Relaxed structures: amorphous SiO2/HfO2 with an oxide layer of 75% Sn and 25% Tl

Each slab has the added oxide between SiO2 below and HfO2 above. Learned potentials melted, quenched and relaxed it. DFT then relaxed only its middle, for up to 12 steps.

A slab (Hf24O109Si24Sn6Tl2), relaxed in r2SCAN:
165
Lattice="10.5 0 0 0 10.5 0 0 0 29" pbc="T T F"
O 4.05 3.231 5.153
O 6.595 4.036 5.226
O 1.349 4.02 5.405
O 7.47 6.649 5.416
O 6.12 1.372 5.562
O 3.249 5.728 5.636
O 5.039 7.69 5.571
Si 5.555 2.891 5.738
O 9.084 4.483 5.824
O 6.96 9.418 5.773
Si 2.902 4.169 5.886
Si 7.578 5.099 5.99
Si 6.583 7.89 6.052
O 8.576 0.774 6.244
Si 0.034 3.964 6.39
Si 3.808 7.034 6.4
Si 7.029 0.372 6.499
O 2.605 8.134 6.51
O 0.534 10.145 6.742
O 0.008 2.388 6.778
Si 9.966 0.881 7.054
O 5.448 2.96 7.344
Si 1.488 8.949 7.395
O 2.979 3.756 7.477
O 6.995 5.216 7.525
O 0.316 5.029 7.581
O 6.71 7.757 7.677
O 4.504 6.445 7.774
O 0.514 7.755 7.951
O 6.599 0.377 8.123
Si 6.077 6.374 8.243
Si 4.164 3.02 8.301
O 2.411 9.719 8.481
O 9.461 0.794 8.584
Si 0.559 6.25 8.592
O 3.743 1.508 8.709
Si 2.582 0.613 9.329
O 1.229 1.538 9.382
O 2.005 6.256 9.382
Si 6.725 0.548 9.696
O 4.509 3.684 9.726
O 9.986 5.98 9.835
O 6.081 6.228 9.807
Si 10.37 0.827 9.95
O 6.663 2.174 10.05
O 7.986 10.26 10.376
O 0.442 9.911 10.586
O 5.524 10.421 10.604
Si 5.519 3.042 10.845
O 2.877 0.236 10.87
Si 2.35 6.671 10.924
O 9.559 1.495 11.203
Si 5.401 5.868 11.215
O 2.385 8.244 11.245
O 3.797 6.04 11.303
Si 10.086 5.761 11.459
Si 1.793 9.717 11.528
O 5.943 4.387 11.627
Si 8.499 0.378 11.809
O 1.128 6.137 11.861
O 4.862 2.051 11.959
Si 5.553 0.574 12.105
O 9.938 4.271 12.109
O 8.881 6.652 12.122
O 6.133 6.879 12.218
O 7.129 0.886 12.543
O 9.244 9.87 12.786
Si 7.527 6.717 13.008
O 1.65 10.048 13.096
O 4.947 10.14 13.239
O 1.143 2.589 13.297
Si 10.464 3.671 13.547
O 7.453 8.132 13.838
O 7.348 5.476 14.02
O 9.235 2.907 14.378
Sn 1.374 0.926 14.493
O 10.483 4.981 14.633
Sn 5.799 9.012 14.642
O 4.536 7.479 14.711
Sn 8.964 9.333 14.653
Tl 3.289 4.936 14.852
O 9.888 7.734 15.123
O 10.003 0.448 15.173
Sn 8.52 4.65 15.306
Tl 4.451 1.657 15.643
O 2.002 6.787 15.828
Sn 3.163 8.411 15.821
O 7.335 9.832 15.751
O 1.288 2.366 15.917
O 1.932 10.005 15.873
O 4.632 9.846 15.997
Hf 9.65 2.043 16.386
O 7.777 3.103 16.364
Hf 0.192 6.732 16.576
O 8.588 5.847 16.872
O 10.268 3.777 17.423
O 0.372 8.458 17.585
O 5.795 1.238 17.728
O 3.034 4.356 17.668
O 5.79 8.087 17.704
O 8.4 1.074 17.752
O 5.996 4.746 17.773
O 3.064 8.447 17.808
O 0.4 1.12 17.858
O 2.986 1.2 17.869
Hf 1.752 2.879 18.044
O 8.258 8.257 17.983
Hf 6.918 9.887 18.008
Sn 6.807 2.925 18.125
Hf 1.69 9.976 18.139
Hf 6.974 6.534 18.174
O 0.117 6.279 18.747
Hf 9.736 4.554 19.338
Hf 4.213 4.741 19.291
Hf 4.312 8.088 19.347
Hf 9.701 8.099 19.31
Hf 9.606 1.065 19.434
Hf 4.343 1.173 19.375
O 5.45 9.903 19.441
O 5.413 2.958 19.585
O 8.223 3.053 19.586
O 5.516 6.424 19.592
O 0.349 2.94 19.701
O 0.242 9.867 19.66
O 2.944 2.922 19.815
O 8.275 6.3 19.758
O 3.034 6.415 19.824
O 2.922 9.966 19.823
O 8.14 10.049 19.78
O 9.346 8.178 21.448
O 4.101 1.182 21.459
O 9.35 1.183 21.453
O 4.099 4.678 21.46
O 9.348 4.679 21.455
O 4.096 8.176 21.454
O 6.818 1.177 21.65
O 1.565 8.179 21.643
O 6.816 8.178 21.642
O 1.571 1.181 21.653
O 1.569 4.679 21.654
O 6.818 4.676 21.652
Hf 2.685 2.931 21.944
Hf 7.934 2.928 21.937
Hf 2.682 6.431 21.938
Hf 7.932 6.428 21.931
Hf 2.682 9.928 21.935
Hf 7.932 9.928 21.93
Hf 0.096 1.178 23.041
Hf 5.347 1.175 23.044
Hf 0.093 4.679 23.043
Hf 5.346 4.677 23.045
Hf 0.093 8.178 23.035
Hf 5.346 8.176 23.038
O 4.048 2.931 23.424
O 9.297 2.931 23.415
O 4.047 6.431 23.415
O 9.295 6.434 23.411
O 4.048 9.927 23.41
O 9.297 9.929 23.405
O 1.239 2.929 23.467
O 6.491 2.925 23.464
O 1.238 6.431 23.461
O 6.49 6.429 23.459
O 1.24 9.925 23.46
O 6.492 9.924 23.46

A slab (Hf24O109Si24Sn6Tl2), relaxed in r2SCAN:
165
Lattice="10.5 0 0 0 10.5 0 0 0 29" pbc="T T F"
O 5.556 5.339 5.201
O 2.915 6.08 5.228
O 3.831 10.454 5.24
O 4.749 7.971 5.322
O 6.627 9.704 5.344
O 1.243 9.675 5.475
Si 4.431 6.442 5.706
O 9.223 9.119 5.743
O 7.293 3.114 5.753
Si 5.069 9.499 5.78
O 1.045 4.351 5.862
O 0.517 7.113 5.86
Si 2.395 0.167 6.038
O 1.891 1.73 6.093
Si 1.555 5.878 6.117
O 9.864 2.401 6.164
Si 6.113 4.17 6.199
Si 0.204 8.68 6.251
Si 7.862 9.688 6.421
Si 0.844 2.901 6.598
Si 8.362 2.306 6.73
O 4.822 3.277 6.672
O 8.015 0.734 6.909
O 4.457 6.346 7.32
O 5.171 9.845 7.379
O 6.718 4.893 7.538
O 2.683 10.059 7.525
O 7.599 8.615 7.636
O 1.917 5.953 7.698
O 0.293 8.938 7.858
O 8.348 3.036 8.201
O 0.941 3.118 8.211
Si 4.509 2.993 8.251
Si 3.371 5.82 8.383
Si 4.021 10.445 8.361
O 3.85 1.557 8.45
Si 7.117 3.914 8.782
O 3.652 4.265 8.801
O 5.873 2.948 9.124
Si 7.594 8.777 9.252
Si 10.395 8.614 9.386
O 3.513 6.689 9.731
O 10.167 7.058 9.702
O 9.03 9.442 9.663
Si 0.775 2.867 9.788
O 3.872 9.836 9.824
O 6.554 9.862 9.881
O 7.355 7.378 9.976
O 1.532 1.46 10.11
O 7.668 4.63 10.107
O 9.787 2.672 10.433
O 0.967 9.314 10.414
O 1.409 4.137 10.546
Sn 8.702 6.153 10.77
Si 1.184 0.253 11.113
O 7.693 1.252 11.292
Si 3.664 6.682 11.33
Si 3.898 9.788 11.426
Si 6.781 10.412 11.396
Si 9.161 1.833 11.668
O 4.936 5.782 11.824
O 3.792 8.228 11.839
Si 1.144 4.93 11.95
O 2.535 0.022 12.043
O 5.23 0.068 11.964
O 10.381 0.717 12.008
O 10.184 5.624 12.012
O 2.289 6.131 12
O 7.646 9.461 12.358
O 7.641 6.371 12.566
O 8.897 2.765 12.966
Si 6.033 6.043 13.008
O 1.424 4.01 13.234
O 5.727 7.494 13.628
Tl 1.237 8.067 13.606
Sn 7.622 8.18 13.817
O 6.033 4.87 14.141
Tl 1.579 2.222 14.364
O 6.361 1.834 14.581
Sn 4.447 2.557 14.61
O 9.336 8.919 14.653
Sn 8.351 2.316 14.791
O 10.22 1.551 15.029
O 6.491 9.246 15.303
O 4.225 0.749 15.538
O 7.508 6.917 15.562
O 1.464 10.257 15.776
Hf 9.974 10.18 16.047
O 8.039 3.727 16.114
O 4.684 3.822 16.118
O 8.13 0.745 16.156
Hf 6.4 5.128 16.222
Sn 6.102 0.495 16.271
Si 6.6 8.018 16.384
O 5.295 7.104 16.681
Hf 2.988 10.46 17.081
O 2.664 1.93 17.425
O 4.988 9.714 17.531
O 2.599 8.433 17.623
O 5.704 1.915 17.689
O 7.339 8.664 17.667
O 10.219 9.061 17.736
O 0.052 5.098 17.797
O 2.742 5.113 17.82
O 7.76 5.489 17.805
O 10.089 2.017 17.872
Sn 9.094 3.81 18.021
Hf 3.881 3.392 18.124
O 5.274 5.125 18.092
Hf 3.693 6.798 18.101
O 2.089 0.046 19.007
Hf 8.816 8.85 19.233
Hf 0.933 1.765 19.303
Hf 1.249 8.7 19.3
Hf 5.877 9.076 19.337
O 7.579 3.503 19.38
Hf 1.212 5.104 19.358
Hf 6.455 1.801 19.537
O 2.244 3.351 19.512
Hf 6.666 5.576 19.471
O 7.447 10.443 19.48
O 2.233 6.923 19.598
O 4.913 7.198 19.702
O 7.421 7.433 19.798
O 4.947 3.292 19.869
O 10.236 3.609 19.92
O 10.15 7.422 19.856
O 10.179 10.383 19.929
O 4.942 0.21 19.957
O 0.874 1.846 21.525
O 6.124 1.846 21.523
O 0.876 5.346 21.527
O 6.125 5.348 21.524
O 0.878 8.841 21.529
O 6.126 8.844 21.525
O 8.847 1.845 21.717
O 3.598 1.854 21.718
O 8.848 5.349 21.721
O 3.596 5.357 21.72
O 8.85 8.846 21.72
O 3.598 8.852 21.72
Hf 4.713 0.102 22.006
Hf 9.964 0.097 22.007
Hf 4.713 3.605 22.006
Hf 9.963 3.597 22.007
Hf 4.715 7.103 22.009
Hf 9.967 7.098 22.012
Hf 7.375 1.845 23.107
Hf 2.127 1.853 23.108
Hf 7.378 5.347 23.11
Hf 2.127 5.353 23.112
Hf 7.379 8.846 23.11
Hf 2.13 8.85 23.113
O 0.832 0.102 23.482
O 3.274 0.104 23.531
O 6.08 0.1 23.481
O 8.523 0.096 23.531
O 0.831 3.603 23.482
O 3.274 3.604 23.533
O 6.081 3.601 23.481
O 8.523 3.595 23.53
O 0.836 7.097 23.488
O 3.279 7.105 23.539
O 6.086 7.098 23.483
O 8.528 7.098 23.537

A slab (Hf24O109Si24Sn6Tl2), relaxed in r2SCAN:
165
Lattice="10.5 0 0 0 10.5 0 0 0 29" pbc="T T F"
O 7.792 6.409 5.22
O 9.318 0.576 5.333
O 5.131 6.697 5.328
O 4.4 3.028 5.41
O 6.5 4.325 5.373
O 0.735 9.336 5.357
O 9.634 3.344 5.504
O 1.735 3.892 5.595
O 2.828 7.731 5.617
O 7.236 1.981 5.658
O 10.344 5.91 5.711
Si 6.416 5.857 5.794
Si 8.843 1.992 5.994
Si 5.953 2.95 5.975
O 9.013 8.357 5.973
Si 0.259 4.372 6.114
Si 9.833 9.723 6.07
Si 9.035 6.769 6.175
Si 2.049 9.017 6.215
Si 3.193 3.701 6.323
O 2.794 10.474 6.322
Si 3.943 6.858 6.43
O 3.531 5.275 6.804
O 3.059 2.506 7.445
O 6.294 5.914 7.424
O 9.304 1.963 7.562
O 5.747 2.725 7.564
Si 2.815 0.906 7.675
O 0.318 4.396 7.742
O 8.743 6.346 7.748
O 4.352 7.884 7.667
O 1.593 8.544 7.697
O 9.842 10.011 7.67
Si 10.226 0.905 8.397
O 1.346 0.961 8.366
Si 7.461 5.685 8.526
O 3.918 0.04 8.56
O 7.516 4.09 8.843
Si 4.338 9.001 8.816
O 1.886 6.172 8.922
Si 6.491 2.832 8.986
Si 1.851 7.805 9.114
Si 0.803 4.97 9.19
O 5.863 9.211 9.271
O 7.339 1.54 9.469
O 3.211 8.37 9.808
O 9.8 0.805 9.927
O 5.272 2.87 10.031
O 1.343 3.681 10.037
O 7.128 6.39 10.009
O 0.604 8.163 10.059
O 10.202 5.687 10.195
Si 8.329 0.894 10.561
Si 6.128 9.559 10.83
O 3.094 1.931 11.049
O 7.732 9.914 10.954
Si 0.153 7.02 11.108
O 5.236 0.36 11.237
Si 4.707 1.902 11.209
Si 1.852 2.902 11.372
Si 6.391 6.668 11.506
O 5.712 8.159 11.498
O 5.352 5.445 11.713
O 8.547 1.782 11.889
O 1.519 6.534 11.884
O 0.687 2.086 12.131
O 9.569 7.582 12.089
O 2.504 4.084 12.356
O 5.283 2.561 12.572
Tl 8.782 4.614 12.666
Si 9.854 1.451 12.879
O 7.274 6.845 12.884
Si 1.911 5.497 13.047
O 9.806 10.369 13.147
Sn 4.734 4.392 13.254
Hf 8.483 8.825 13.287
O 6.822 9.893 13.476
O 3.314 5.914 13.814
O 0.609 5.192 13.915
O 3.685 0.788 13.982
O 9.636 2.407 14.15
Hf 5.634 0.697 14.337
O 6.081 4.912 14.717
O 4.014 3.358 14.803
O 8.469 7.897 15.028
O 6.612 2.329 15.062
Sn 6.987 6.636 15.234
O 5.3 7.652 15.288
Sn 2.75 1.699 15.447
Sn 8.497 2.415 15.764
O 1.48 3.147 15.753
O 8.835 4.586 15.754
Sn 3.64 6.751 15.816
Hf 0.503 4.766 15.914
O 1.77 0.121 16.075
O 5.248 0.059 16.134
O 8.573 0.475 16.111
O 1.788 6.267 16.141
Hf 5.274 3.674 16.349
O 4.487 5.35 16.967
O 3.85 2.386 17.136
O 3.37 8.31 17.118
O 9.767 2.914 17.341
O 7.183 6.157 17.267
O 10.274 8.349 17.4
O 7.004 3.175 17.466
Hf 1.632 9.396 17.594
Hf 8.814 9.818 17.634
O 6.961 8.906 17.65
Hf 4.939 9.558 17.79
Hf 8.545 4.666 17.939
O 10.429 5.479 17.871
O 0.201 0.207 18.356
O 3.083 10.477 18.548
O 5.387 0.668 18.974
O 8.379 0.8 18.958
Hf 7.001 7.378 19.01
Hf 3.521 1.838 19.078
Hf 10.266 1.954 19.06
Tl 2.994 5.904 19.061
Hf 10.268 7.159 19.066
Sn 6.827 2.015 19.173
O 1.65 2.724 19.446
O 8.485 5.978 19.442
O 1.433 8.234 19.474
O 5.22 8.193 19.456
O 8.686 8.487 19.52
O 5.117 3.15 19.57
O 8.565 3.259 19.596
O 3.362 1.905 21.225
O 6.863 1.906 21.226
O 10.365 1.904 21.225
O 3.365 7.157 21.217
O 6.866 7.156 21.218
O 10.365 7.155 21.217
O 3.362 4.431 21.412
O 6.863 4.432 21.414
O 10.365 4.431 21.415
O 3.37 9.684 21.414
O 6.868 9.685 21.411
O 10.364 9.683 21.414
Hf 1.613 3.314 21.707
Hf 5.112 3.316 21.704
Hf 8.613 3.316 21.706
Hf 1.617 8.568 21.697
Hf 5.118 8.568 21.698
Hf 8.615 8.567 21.7
Hf 3.367 0.651 22.808
Hf 6.867 0.652 22.808
Hf 10.365 0.651 22.808
Hf 3.364 5.904 22.8
Hf 6.865 5.904 22.802
Hf 10.366 5.903 22.802
O 1.613 1.944 23.183
O 5.11 1.948 23.18
O 8.617 1.946 23.18
O 1.615 4.754 23.232
O 5.112 4.758 23.226
O 8.614 4.756 23.229
O 1.613 7.196 23.17
O 5.115 7.199 23.172
O 8.617 7.197 23.174
O 1.618 10.002 23.227
O 5.12 10.005 23.23
O 8.613 10.003 23.232

A slab (Hf24O109Si24Sn6Tl2), relaxed in r2SCAN:
165
Lattice="10.5 0 0 0 10.5 0 0 0 29" pbc="T T F"
O 3.676 7.601 5.072
O 3.082 10.198 5.206
O 5.307 5.463 5.287
O 2.122 2.226 5.369
O 2.661 4.949 5.362
O 0.123 4.007 5.564
O 5.762 9.239 5.579
Si 3.829 6.07 5.669
O 0.396 0.261 5.797
O 7.866 4.524 5.821
O 7.292 7.121 5.812
Si 4.127 9.036 5.751
Si 1.979 0.696 5.945
O 8.884 2.026 5.922
Si 1.704 3.715 5.925
O 8.358 9.813 5.876
Si 9.169 3.607 6.246
Si 6.698 5.622 6.168
Si 7.172 8.71 6.245
Si 9.377 0.523 6.374
O 3.804 6.419 7.252
O 4.008 9.13 7.368
O 2.336 0.606 7.539
O 1.901 3.538 7.528
O 6.119 5.39 7.72
O 9.402 3.874 7.831
O 7.287 8.563 7.879
O 9.405 0.626 8.001
O 8.967 6.445 8.115
Si 4.685 5.792 8.443
Si 3.455 10.267 8.363
Tl 6.686 2.542 8.556
Si 9.754 5.168 8.736
O 0.86 5.498 8.788
Si 8.414 7.812 8.789
O 4.608 0.813 8.886
Si 2.04 4.331 8.945
O 3.65 4.699 9.077
O 9.639 8.8 9.123
Si 9.798 10.397 9.424
O 5.04 6.876 9.549
O 2.849 9.58 9.661
O 0.767 0.296 9.836
O 7.551 7.536 10.14
O 1.671 3.464 10.243
O 9.142 5.024 10.195
Si 4.965 0.238 10.49
O 8.714 0.342 10.567
Si 6.001 7.627 10.618
O 5.483 9.185 10.69
Si 2.097 0.056 10.865
O 6.245 1.143 10.907
O 8.094 2.851 10.974
O 3.633 0.709 11.26
Si 7.771 1.329 11.453
Si 8.848 4.187 11.543
O 1.366 1.459 11.844
Si 1.285 3.097 11.809
O 5.884 6.776 11.988
O 1.726 9.477 12.014
O 10.306 3.753 12.102
O 7.82 5.044 12.449
O 5.314 4.189 12.773
O 2.334 3.72 12.852
Si 6.302 5.488 12.947
O 7.902 1.213 13.038
Sn 0.747 0.047 13.366
O 9.853 9.128 13.444
Tl 3.634 8.134 13.838
O 10.342 1.663 13.921
Sn 3.936 3.324 13.912
O 4.242 1.388 14.056
Si 8.798 1.777 14.322
O 6.093 6.02 14.45
O 8.461 3.302 14.631
O 1.358 6.828 14.708
Sn 10.123 7.73 14.746
O 2.05 0.04 14.785
O 8.779 6.404 15.054
Si 3.461 0.63 15.345
O 3.703 4.517 15.513
O 8.542 0.791 15.564
Sn 8.911 4.694 16.001
O 4.064 9.764 15.985
O 3.377 1.89 16.337
O 0.382 4.354 16.271
Hf 5.392 5.708 16.306
Sn 1.934 5.753 16.306
O 10.056 9.046 16.251
O 3.65 6.934 16.363
Si 8.753 10.054 16.548
O 7.016 4.43 16.597
O 7.364 9.293 16.667
O 5.844 7.04 17.72
O 1.449 7.224 17.712
Hf 3.568 8.626 17.668
O 5.478 2.054 18.035
Hf 3.557 3 17.97
O 9.31 10.453 18.029
O 8.81 2.564 18.146
O 5.017 4.609 18.097
O 2.162 4.719 18.081
O 9.136 5.096 18.063
O 1.648 2.187 18.161
O 1.976 9.793 18.17
O 8.839 7.812 18.409
O 5.191 9.597 18.418
Hf 6.943 3.376 18.467
Hf 0.14 3.477 18.514
Sn 6.96 8.591 18.498
Hf 0.169 8.719 18.482
O 3.635 7.284 19.321
Hf 5.293 0.734 19.676
Hf 1.875 0.782 19.693
Hf 8.851 1.033 19.727
O 3.613 2.011 19.701
Hf 5.271 6.029 19.667
Hf 1.963 6.102 19.679
Hf 8.889 6.252 19.71
O 7.067 1.992 19.98
O 0.061 2.061 20.013
O 7.066 4.722 19.996
O 6.975 7.216 20.01
O 0.235 7.281 19.951
O 7.232 10.001 19.998
O 0.214 4.754 20.091
O 0.141 9.99 20.121
O 3.598 4.884 20.246
O 3.557 10.111 20.244
O 1.866 0.662 21.801
O 5.366 0.665 21.795
O 8.857 0.664 21.797
O 1.868 5.914 21.805
O 5.37 5.916 21.807
O 8.859 5.915 21.809
O 1.87 3.385 21.994
O 5.367 3.388 21.999
O 8.865 3.388 21.997
O 1.869 8.635 21.997
O 5.372 8.634 22
O 8.868 8.634 21.997
Hf 0.118 4.501 22.286
Hf 3.619 4.501 22.288
Hf 7.116 4.505 22.291
Hf 0.118 9.749 22.282
Hf 3.621 9.748 22.281
Hf 7.118 9.75 22.281
Hf 1.868 1.912 23.384
Hf 5.367 1.91 23.384
Hf 8.864 1.914 23.383
Hf 1.869 7.164 23.389
Hf 5.37 7.163 23.393
Hf 8.867 7.165 23.393
O 0.111 0.617 23.753
O 3.62 0.615 23.754
O 7.113 0.617 23.755
O 0.119 3.058 23.806
O 3.615 3.057 23.813
O 7.116 3.059 23.813
O 0.119 5.867 23.761
O 3.619 5.867 23.763
O 7.115 5.868 23.771
O 0.119 8.31 23.811
O 3.619 8.309 23.811
O 7.121 8.312 23.815

A slab (Hf24O109Si24Sn6Tl2), relaxed in r2SCAN:
165
Lattice="10.5 0 0 0 10.5 0 0 0 29" pbc="T T F"
O 2.317 4.683 5.089
O 4.77 3.497 5.283
O 10.159 4.002 5.252
O 4.715 6.122 5.36
O 7.372 3.883 5.641
Si 3.841 4.795 5.682
O 1.594 2.268 5.863
Si 1.159 3.825 5.878
O 6.919 7.622 5.894
O 6.469 1.469 6.115
O 2.811 0.039 6.235
Si 6.066 3.047 6.166
Si 8.874 3.632 6.203
O 8.157 9.908 6.236
Si 5.41 7.195 6.37
O 4.389 8.449 6.438
O 8.982 2.022 6.497
O 9.612 7.793 6.65
Si 7.846 0.887 6.792
Si 8.081 8.376 6.777
Si 2.26 1.358 7.012
Si 3.17 9.232 7.129
O 3.602 4.779 7.281
O 1.856 8.238 7.295
O 1.033 4.197 7.465
O 8.996 4.578 7.526
O 5.712 3.369 7.738
O 3.384 2.216 7.824
Si 0.318 7.854 7.771
O 5.585 6.609 7.885
O 1.217 0.791 8.114
Si 4.162 3.597 8.223
O 7.567 8.204 8.337
O 7.768 0.681 8.378
Si 10.361 4.846 8.379
O 0.245 6.421 8.544
O 3.718 9.927 8.505
O 10.392 9.069 8.747
Si 6.384 7.375 9.061
Si 0.525 0.007 9.328
O 5.573 0.546 9.614
Si 7.054 1.085 9.758
O 4.37 3.892 9.799
O 10.155 4.005 9.76
O 5.415 8.393 9.828
Si 4.628 9.797 9.839
O 10.254 1.303 10.025
O 6.83 2.662 10.024
O 6.912 6.326 10.16
O 1.468 9.985 10.479
Si 10.34 2.745 10.796
Si 5.527 3.275 10.786
O 7.762 0.453 11.075
O 4.073 9.972 11.35
O 2.781 7.349 11.536
O 1.193 3.184 11.612
O 4.741 2.246 11.748
Si 6.627 5.884 11.689
O 6.254 4.326 11.778
Sn 2.401 9.205 11.941
O 9.186 2.526 11.959
O 5.258 6.557 12.264
Si 8.365 1.174 12.41
O 8.004 6.169 12.494
O 2.908 5.053 12.627
O 0.166 5.404 12.591
Si 3.649 6.515 12.63
Si 1.424 4.341 12.753
O 9.917 7.967 12.803
O 9.311 0.074 13.136
Si 9.501 6.416 13.113
O 1.312 9.767 13.418
O 7.185 1.597 13.464
Sn 5.238 1.961 13.59
Si 10.253 9.346 13.656
O 3.579 7.343 14.018
Tl 6.272 8.838 14.028
O 1.41 3.629 14.206
O 4.401 0.383 14.35
O 9.332 6.152 14.712
O 4.601 3.354 14.788
O 10.044 9.041 15.204
Tl 9.36 3.428 15.335
Sn 2.846 3.677 15.643
O 2.241 5.578 16.018
Sn 3.626 7.143 16.021
Sn 9.187 7.519 16.135
Hf 3.564 10.456 16.133
O 2.286 1.787 16.18
O 2.325 8.871 16.157
O 5.154 5.875 16.331
O 7.558 8.611 16.265
O 4.858 8.816 16.33
O 5.15 0.551 17.516
O 8.283 6.372 17.54
O 0.248 7.233 17.45
O 0.178 3.711 17.665
O 0.17 0.162 17.823
O 5.293 3.569 17.828
O 7.817 3.605 17.793
O 2.68 3.772 17.76
Hf 6.401 9.205 17.775
O 7.733 0.366 17.914
Hf 6.355 5.395 17.863
O 2.633 0.132 17.983
O 2.886 7.148 18.006
Sn 1.248 1.926 18.055
Hf 1.388 5.452 18.106
Hf 1.367 8.948 18.131
Hf 6.53 2.032 18.304
O 5.94 7.319 18.38
Hf 9.171 0.122 19.324
Hf 9.157 3.746 19.323
Hf 3.936 3.723 19.391
Hf 9.011 7.097 19.364
O 10.265 8.803 19.44
Hf 3.941 0.32 19.477
O 10.226 1.97 19.488
O 5.018 5.419 19.526
O 10.314 5.505 19.455
Hf 4.227 7.326 19.51
O 5.073 9.219 19.51
O 7.78 8.89 19.646
O 2.482 2.006 19.754
O 5.088 1.963 19.768
O 2.452 5.314 19.823
O 7.749 5.425 19.846
O 2.521 8.928 19.85
O 7.768 2.016 19.891
O 3.638 0.192 21.486
O 8.889 0.185 21.494
O 3.636 3.694 21.49
O 8.887 3.691 21.493
O 3.632 7.201 21.488
O 8.884 7.19 21.492
O 1.112 0.193 21.681
O 6.364 0.192 21.687
O 1.111 3.694 21.682
O 6.363 3.692 21.687
O 1.107 7.195 21.682
O 6.359 7.192 21.684
Hf 2.229 1.943 21.971
Hf 7.479 1.941 21.98
Hf 2.225 5.446 21.973
Hf 7.475 5.444 21.978
Hf 2.228 8.944 21.97
Hf 7.477 8.942 21.977
Hf 4.891 0.191 23.072
Hf 10.146 0.189 23.073
Hf 4.891 3.691 23.074
Hf 10.143 3.691 23.075
Hf 4.888 7.194 23.072
Hf 10.141 7.192 23.074
O 3.6 1.945 23.443
O 8.852 1.944 23.449
O 3.596 5.448 23.443
O 8.85 5.444 23.448
O 3.599 8.948 23.444
O 0.792 1.941 23.495
O 6.04 1.941 23.5
O 0.79 5.443 23.497
O 6.037 5.443 23.5
O 0.792 8.943 23.497
O 6.039 8.94 23.5
O 8.85 8.941 23.45
